Relaxed crystal structures

Nb3C2N (P63/mmc), relaxed in r2SCAN:
{"group": "P6_3/mmc", "cell": {"a": 3.133, "c": 15.817}, "sites": [["Nb", "2a", 0, 0, 0], ["Nb", "4f", "1/3", "2/3", 0.1612], ["C", "4f", "2/3", "1/3", 0.0826], ["N", "2b", 0, 0, 0.25]]}

NbC (P63/mmc), no spin, relaxed in r2SCAN:
{"group": "P6_3/mmc", "cell": {"a": 3.164, "c": 15.828}, "sites": [["Nb", "2a", 0, 0, 0], ["Nb", "4f", "1/3", "2/3", 0.1604], ["C", "4f", "2/3", "1/3", 0.0825], ["C", "2b", 0, 0, 0.25]]}

Nb6C5 (C2/m), no spin, relaxed in r2SCAN:
{"group": "C2/m", "cell": {"a": 5.491, "b": 9.49, "c": 5.48, "beta": 109.68}, "sites": [["Nb", "4i", 0.2644, 0, 0.7355], ["Nb", "8j", 0.2405, 0.3233, 0.7465], ["C", "4g", 0, 0.3353, 0], ["C", "2d", 0, 0.5, 0.5], ["C", "4h", 0, 0.1669, 0.5]]}

HfNb2C3 (C2/m), no spin, relaxed in r2SCAN:
{"group": "C2/m", "cell": {"a": 5.543, "b": 9.605, "c": 5.552, "beta": 109.42}, "sites": [["Hf", "4g", 0, 0.3333, 0], ["Nb", "2a", 0, 0, 0], ["Nb", "2d", 0, 0.5, 0.5], ["Nb", "4h", 0, 0.1677, 0.5], ["C", "4i", 0.2462, 0, 0.7435], ["C", "8j", 0.2498, 0.3343, 0.7466]]}

TaNb2C3 (P63/mmc), relaxed in r2SCAN:
{"group": "P6_3/mmc", "cell": {"a": 3.162, "c": 46.841}, "sites": [["Ta", "2a", 0, 0, 0], ["C", "4f", "2/3", "1/3", 0.0271], ["Nb", "4f", "1/3", "2/3", 0.0554], ["C", "4e", 0, 0, 0.0829], ["Nb", "4f", "2/3", "1/3", 0.1101], ["C", "4f", "1/3", "2/3", 0.138], ["Nb", "4e", 0, 0, 0.1664], ["C", "4f", "2/3", "1/3", 0.1939], ["Ta", "4f", "1/3", "2/3", 0.2196], ["C", "2b", 0, 0, 0.25]]}

NbC (P63/mmc), no spin, relaxed in r2SCAN:
{"group": "P6_3/mmc", "cell": {"a": 3.139, "c": 10.514}, "sites": [["Nb", "2a", 0, 0, 0], ["Nb", "2d", "1/3", "2/3", 0.75], ["C", "4f", "1/3", "2/3", 0.1213]]}

Nb3WC4 (Pmmn), relaxed in PBEsol:
{"group": "Pmmn", "origin": 2, "cell": {"a": 10.368, "b": 3.094, "c": 5.361}, "sites": [["Nb", "4f", 0.0023, 0.25, 0.2495], ["W", "2a", 0.25, 0.25, 0.5852], ["Nb", "2b", 0.25, 0.75, 0.0812], ["C", "4f", 0.1233, 0.25, 0.9108], ["C", "4f", 0.626, 0.25, 0.5773]]}

TaNb2C3 (P63/mcm), relaxed in r2SCAN:
{"group": "P6_3/mcm", "cell": {"a": 5.426, "c": 10.516}, "sites": [["Ta", "4d", "1/3", "2/3", 0], ["Nb", "2b", 0, 0, 0], ["Nb", "6g", 0.3323, 0, 0.25], ["C", "12k", 0.3351, 0, 0.6203]]}

TaNb2C3 (P63/mmc), no spin, relaxed in r2SCAN:
{"group": "P6_3/mmc", "cell": {"a": 3.154, "c": 31.2}, "sites": [["Nb", "2a", 0, 0, 0], ["C", "4f", "2/3", "1/3", 0.0414], ["Nb", "4f", "1/3", "2/3", 0.0828], ["C", "4e", 0, 0, 0.1257], ["Ta", "4f", "2/3", "1/3", 0.1664], ["C", "4f", "1/3", "2/3", 0.2065], ["Nb", "2b", 0, 0, 0.25]]}

HfNb2C3 (P63mc), no spin, relaxed in r2SCAN:
{"group": "P6_3mc", "cell": {"a": 3.196, "c": 15.746}, "sites": [["C", "2a", 0, 0, 0], ["Hf", "2b", "2/3", "1/3", 0.0892], ["C", "2b", "1/3", "2/3", 0.1713], ["Nb", "2a", 0, 0, 0.2566], ["C", "2b", "1/3", "2/3", 0.3392], ["Nb", "2b", "2/3", "1/3", 0.416]]}

TaNb2C3 (P63/mmc), relaxed in r2SCAN:
{"group": "P6_3/mmc", "cell": {"a": 3.154, "c": 31.202}, "sites": [["Nb", "2a", 0, 0, 0], ["C", "4f", "2/3", "1/3", 0.0414], ["Nb", "4f", "1/3", "2/3", 0.0828], ["C", "4e", 0, 0, 0.1257], ["Ta", "4f", "2/3", "1/3", 0.1664], ["C", "4f", "1/3", "2/3", 0.2065], ["Nb", "2b", 0, 0, 0.25]]}

TaNb2C3 (R3m), relaxed in r2SCAN:
{"group": "R3m", "cell": {"a": 3.143, "c": 47.074}, "sites": [["Ta", "3a", 0, 0, 0], ["C", "3a", 0, 0, 0.3601], ["Nb", "3a", 0, 0, 0.7226], ["C", "3a", 0, 0, 0.4181], ["Ta", "3a", 0, 0, 0.1113], ["C", "3a", 0, 0, 0.805], ["Nb", "3a", 0, 0, 0.5001], ["C", "3a", 0, 0, 0.1946], ["Nb", "3a", 0, 0, 0.8886], ["C", "3a", 0, 0, 0.5825], ["Nb", "3a", 0, 0, 0.2775], ["C", "3a", 0, 0, 0.6401]]}
